Relaxed surfaces of Ti2V3C4 (C2/m)

Miller indices refer to the conventional cell with roughly a = 9.8 Å, b = 3.0 Å, c = 7.3 Å, beta = 118.8°. A slab's termination, or an adsorbate's site, needn't be the most stable one. Unless it was free, the lattice is the bulk crystal's, which may come from another functional.

A (31-2) slab (20 C, 10 Ti and 15 V atoms), relaxed in RPBE:
45
Lattice="6.6679 0 0 -0.036 6.7474 0 0 0 23.2586" pbc="T T F"
C 2.015 0.679 7.334
C 5.931 1.998 7.297
C 0.706 4.745 7.331
C 4.596 6.07 7.343
Ti 1.235 2.644 7.422
Ti 5.409 4.111 7.451
V 0.029 0.016 7.568
V 4.033 1.172 7.551
V 2.546 5.54 7.571
C 0.004 0.004 9.543
V 2.026 0.58 9.542
C 3.967 1.331 9.508
Ti 5.95 2.02 9.475
C 5.332 4.07 9.536
C 2.614 5.412 9.527
Ti 3.369 3.425 9.578
V 0.584 4.838 9.571
V 4.641 6.066 9.584
C 1.965 0.673 11.613
Ti 3.938 1.319 11.566
C 3.318 3.391 11.646
V 5.256 4.168 11.647
C 0.615 4.744 11.61
V 2.623 5.406 11.629
C 4.631 6.068 11.649
V -0.009 6.643 11.611
Ti 1.345 2.744 11.693
Ti 1.914 0.639 13.681
V 3.256 3.484 13.716
C 5.279 4.06 13.715
V 0.606 4.745 13.674
C 2.633 5.399 13.732
V 4.663 5.973 13.687
C 6.583 6.741 13.723
Ti 6.001 2.044 13.784
C 1.316 2.732 13.75
V 1.249 2.892 15.708
V 5.254 4.047 15.69
V 2.7 5.271 15.688
Ti 4.047 1.42 15.837
Ti 6.505 6.7 15.807
C 3.268 3.385 15.924
C 0.651 4.741 15.915
C 4.541 6.066 15.928
C 6.02 2.066 15.961

A (31-2) slab with H added as an adsorbate (20 C, 1 H, 10 Ti and 15 V atoms), relaxed in RPBE with the first 27 atoms held:
46
Lattice="6.6679 0 0 -0.036 6.7474 0 0 0 23.2586" pbc="T T F"
C 5.931 1.998 6.047
C 2.015 0.679 6.084
C 0.706 4.745 6.081
C 4.596 6.07 6.093
Ti 1.235 2.644 6.172
Ti 5.409 4.111 6.201
V 0.029 0.016 6.318
V 4.033 1.172 6.301
V 2.546 5.54 6.321
Ti 5.95 2.02 8.225
C 0.004 0.004 8.293
V 2.026 0.58 8.292
C 3.967 1.331 8.258
Ti 3.369 3.425 8.328
C 5.332 4.07 8.286
V 0.584 4.838 8.321
C 2.614 5.412 8.277
V 4.641 6.066 8.334
Ti 3.938 1.319 10.316
C 1.965 0.673 10.363
Ti 1.345 2.744 10.443
C 3.318 3.391 10.396
V 5.256 4.168 10.397
C 0.615 4.744 10.36
V 2.623 5.406 10.379
C 4.631 6.068 10.399
V -0.009 6.643 10.361
Ti 1.912 0.637 12.427
V 0.602 4.741 12.418
V 4.661 5.973 12.436
Ti 5.998 2.042 12.531
C 1.311 2.733 12.499
V 3.254 3.486 12.467
C 5.275 4.058 12.468
C 2.628 5.395 12.478
C 6.581 6.737 12.47
V 5.238 4.04 14.442
V 2.691 5.285 14.433
V 1.248 2.9 14.458
H 2.041 0.521 14.577
Ti 4.051 1.402 14.567
Ti 6.505 6.693 14.551
C 6.025 2.059 14.715
C 3.259 3.374 14.677
C 0.643 4.731 14.661
C 4.545 6.05 14.682
